Relaxed structures: R32 Ni3S2(10-11) on Fm-3m TiN(100)

5 cells of Ni3S2(10-11) on 9 of TiN(100), with [11-2-3] along [011]; the film is strained by +0.3% and −0.6% in the plane and +0.3% along its normal. The learned potential PET-MAD placed the film on the substrate, for up to three pairs of terminations. DFT then relaxed up to 6 Å on each side of the interface, with the rest of the substrate held and the rest of the film rigid, and the same atoms of each slab alone.

The interface (54 N, 45 Ni, 30 S and 54 Ti atoms), relaxed in r2SCAN+rVV10:
183
Lattice="8.9787 0 0 0 8.9787 0 0 0 38.4" pbc="T T F"
N 0.001 0 7.601
N 2.994 0 7.601
N 5.987 0 7.601
N 0.001 2.993 7.601
N 2.994 2.993 7.601
N 5.987 2.993 7.601
N 0.001 5.985 7.601
N 2.994 5.985 7.601
N 5.987 5.985 7.601
Ti 1.496 1.494 7.783
Ti 4.489 1.494 7.783
Ti 7.482 1.494 7.783
Ti 1.496 4.487 7.783
Ti 4.489 4.487 7.783
Ti 7.482 4.487 7.783
Ti 1.496 7.48 7.783
Ti 4.489 7.48 7.783
Ti 7.482 7.48 7.783
N 1.496 1.495 9.764
N 4.489 1.495 9.764
N 7.482 1.495 9.764
Ti 2.991 2.991 9.784
Ti 5.984 2.991 9.784
Ti 8.976 2.991 9.784
N 1.496 4.488 9.764
N 4.489 4.488 9.764
N 7.482 4.488 9.764
Ti 2.991 5.984 9.784
Ti 5.984 5.984 9.784
Ti 8.976 5.984 9.784
N 1.496 7.481 9.764
N 4.489 7.481 9.764
N 7.482 7.481 9.764
Ti 2.991 8.977 9.784
Ti 5.984 8.977 9.784
Ti 8.976 8.977 9.784
Ti 1.494 1.496 11.864
Ti 4.487 1.496 11.864
Ti 7.48 1.496 11.864
N -0.001 2.992 11.894
N 2.992 2.992 11.894
N 5.985 2.992 11.894
Ti 1.494 4.489 11.864
Ti 4.487 4.489 11.864
Ti 7.48 4.489 11.864
N -0.001 5.984 11.894
N 2.992 5.984 11.894
N 5.985 5.984 11.894
Ti 1.494 7.482 11.864
Ti 4.487 7.482 11.864
Ti 7.48 7.482 11.864
N -0.001 8.977 11.894
N 2.992 8.977 11.894
N 5.985 8.977 11.894
Ti 0.001 0 13.985
N 1.493 1.491 13.964
N 4.488 1.496 13.959
N 7.482 1.492 13.978
Ti 0.003 2.99 13.98
Ti 2.979 2.989 13.993
Ti 5.987 2.988 13.996
N 1.495 4.485 13.989
N 4.489 4.485 13.957
N 7.481 4.485 13.965
Ti 2.995 5.979 14
Ti 5.982 5.987 13.985
Ti 8.976 5.972 13.991
N 1.492 7.478 13.959
N 4.486 7.479 13.961
N 7.482 7.476 13.961
Ti 2.998 8.978 13.993
Ti 5.978 8.969 13.994
Ti 1.478 1.501 16.076
Ti 4.479 1.48 16.06
Ti 7.505 1.48 16.09
N 0.002 2.983 16.144
N 2.991 2.988 16.137
N 5.986 2.986 16.114
Ti 1.473 4.472 16.11
Ti 4.487 4.495 16.061
Ti 7.509 4.474 16.076
N 2.992 5.98 16.141
N 5.986 5.976 16.115
N 8.972 5.979 16.147
Ti 1.485 7.461 16.067
Ti 4.501 7.471 16.062
Ti 7.473 7.488 16.068
N 0.002 8.963 16.129
N 2.986 8.969 16.118
N 5.978 8.975 16.131
N 4.481 1.519 18.137
Ti 5.966 3.013 18.096
N 4.51 4.469 18.103
N 1.498 7.452 18.099
N 7.454 7.488 18.129
N 1.497 1.473 18.182
N 7.473 1.481 18.156
Ti 3.033 2.967 18.176
N 7.476 4.449 18.171
N 1.485 4.502 18.226
Ti 3.024 6.006 18.17
Ti 6.003 5.978 18.191
Ti 8.932 6.002 18.208
N 4.484 7.48 18.207
Ti 0.028 8.921 18.198
Ti 2.985 8.964 18.157
Ti 5.939 8.959 18.197
Ti 0.013 2.961 18.298
Ni 7.56 1.362 20.035
Ni 1.564 4.275 20.121
Ni 5.124 5.95 20.723
S 7.315 6.112 20.716
Ni 8.739 7.941 20.708
Ni 3.341 0.616 20.814
S 5.541 0.679 20.763
S 0.237 2.622 20.811
S 3.751 4.235 20.753
S 1.951 7.967 20.791
Ni 2.832 6.102 21.58
Ni 4.726 2.504 21.715
Ni 8.278 4.375 21.701
Ni 6.475 7.898 21.697
Ni 1.093 0.795 21.759
Ni 8.19 2.055 22.69
S 6.472 3.436 22.744
Ni 2.847 3.87 22.711
S 1.089 5.254 22.708
S 4.666 6.982 22.709
Ni 4.709 0.23 22.828
S 2.885 1.653 22.753
Ni 6.479 5.641 22.803
Ni 1.107 7.469 22.8
S 8.258 8.816 22.764
Ni 3.276 0.758 24.743
Ni 6.868 2.554 24.728
Ni 1.476 4.346 24.71
Ni 5.056 6.133 24.731
Ni 8.663 7.935 24.748
S 5.535 0.766 24.798
S 0.122 2.564 24.764
S 3.709 4.356 24.772
S 7.318 6.16 24.782
S 1.942 7.957 24.79
Ni 1.037 0.784 25.763
Ni 4.628 2.58 25.763
Ni 8.22 4.375 25.763
Ni 2.833 6.171 25.763
Ni 6.424 7.967 25.763
S 2.814 1.673 26.744
S 6.406 3.469 26.744
S 1.018 5.265 26.744
S 4.61 7.061 26.744
S 8.201 8.856 26.744
Ni 4.61 0.309 26.787
Ni 8.201 2.105 26.787
Ni 2.814 3.901 26.787
Ni 6.406 5.696 26.787
Ni 1.018 7.492 26.787
Ni 3.174 0.794 28.722
Ni 6.765 2.59 28.722
Ni 1.378 4.385 28.722
Ni 4.969 6.181 28.722
Ni 8.561 7.977 28.722
S 5.451 0.773 28.788
S 0.064 2.568 28.788
S 3.655 4.364 28.788
S 7.247 6.16 28.788
S 1.859 7.956 28.788
Ni 0.987 0.776 29.818
Ni 4.578 2.572 29.818
Ni 8.169 4.368 29.818
Ni 2.782 6.164 29.818
Ni 6.374 7.959 29.818
Ni 4.461 0.204 30.687
Ni 8.053 1.999 30.687
Ni 2.665 3.795 30.687
Ni 6.257 5.591 30.687
Ni 0.87 7.387 30.687
S 2.811 1.633 30.807
S 6.403 3.429 30.807
S 1.016 5.225 30.807
S 4.607 7.021 30.807
S 8.199 8.816 30.807

The strained slab of R32 Ni3S2(10-11) alone (45 Ni and 30 S atoms), relaxed in r2SCAN+rVV10:
75
Lattice="8.9787 0 0 0 8.9787 0 0 0 24" pbc="T T F"
S 5.473 0.704 6.932
S 0.085 2.499 6.932
S 3.677 4.295 6.932
S 7.268 6.091 6.932
S 1.881 7.886 6.932
Ni 3.302 0.559 7.067
Ni 6.894 2.354 7.067
Ni 1.506 4.15 7.067
Ni 5.098 5.946 7.067
Ni 8.69 7.741 7.067
Ni 1.04 0.725 7.941
Ni 4.631 2.521 7.941
Ni 8.223 4.316 7.941
Ni 2.836 6.112 7.941
Ni 6.427 7.908 7.941
Ni 4.679 0.249 9.037
S 2.85 1.61 8.967
Ni 8.27 2.045 9.037
S 6.441 3.405 8.967
Ni 2.883 3.84 9.037
S 1.054 5.201 8.967
Ni 6.475 5.636 9.037
S 4.646 6.997 8.967
Ni 1.087 7.432 9.037
S 8.237 8.793 8.967
Ni 3.249 0.725 10.973
S 5.501 0.742 11.024
S 0.114 2.538 11.023
Ni 6.84 2.521 10.973
Ni 1.453 4.316 10.973
S 3.705 4.333 11.023
Ni 5.044 6.112 10.973
S 7.297 6.129 11.023
S 1.909 7.925 11.023
Ni 8.636 7.908 10.973
Ni 1.01 0.757 12.005
Ni 4.601 2.553 12.005
Ni 8.193 4.349 12.005
Ni 2.806 6.145 12.005
Ni 6.397 7.94 12.005
Ni 4.583 0.282 13.029
S 2.787 1.647 12.986
Ni 8.175 2.078 13.029
S 6.379 3.443 12.986
Ni 2.788 3.874 13.029
S 0.992 5.238 12.986
Ni 6.379 5.67 13.029
S 4.583 7.034 12.986
Ni 0.992 7.465 13.029
S 8.175 8.83 12.986
S 5.424 0.746 15.03
Ni 3.147 0.767 14.964
S 0.037 2.542 15.03
Ni 6.738 2.563 14.964
S 3.628 4.338 15.03
Ni 1.351 4.359 14.964
S 7.22 6.133 15.03
Ni 4.943 6.155 14.964
S 1.833 7.929 15.03
Ni 8.534 7.95 14.964
Ni 0.96 0.75 16.06
Ni 4.551 2.546 16.06
Ni 8.143 4.341 16.06
Ni 2.755 6.137 16.06
Ni 6.347 7.933 16.06
Ni 4.434 0.177 16.929
Ni 8.026 1.973 16.929
Ni 2.639 3.769 16.929
Ni 6.23 5.564 16.929
Ni 0.843 7.36 16.929
S 2.785 1.607 17.049
S 6.376 3.402 17.049
S 0.989 5.198 17.049
S 4.58 6.994 17.049
S 8.172 8.79 17.049
